Relaxed crystal structures

Mg3HgS4 (Pmn21), relaxed in r2SCAN:
{"group": "Pmn2_1", "cell": {"a": 8.114, "b": 7.025, "c": 6.584}, "sites": [["Hg", "2a", 0, 0.8332, 0], ["Mg", "2a", 0, 0.1684, 0.498], ["Mg", "4b", 0.25, 0.3337, -0.0025], ["S", "2a", 0, 0.8352, 0.3914], ["S", "2a", 0, 0.1791, 0.8703], ["S", "4b", 0.2412, 0.3389, 0.3698]]}

HgCd2S3 (Cmc21), relaxed in r2SCAN:
{"group": "Cmc2_1", "cell": {"a": 12.512, "b": 7.227, "c": 6.798}, "sites": [["Hg", "4a", 0, 0.3323, 0], ["Cd", "8b", 0.3331, 0.333, 0.0001], ["S", "4a", 0, 0.3317, 0.3784], ["S", "8b", 0.3321, 0.3351, 0.375]]}
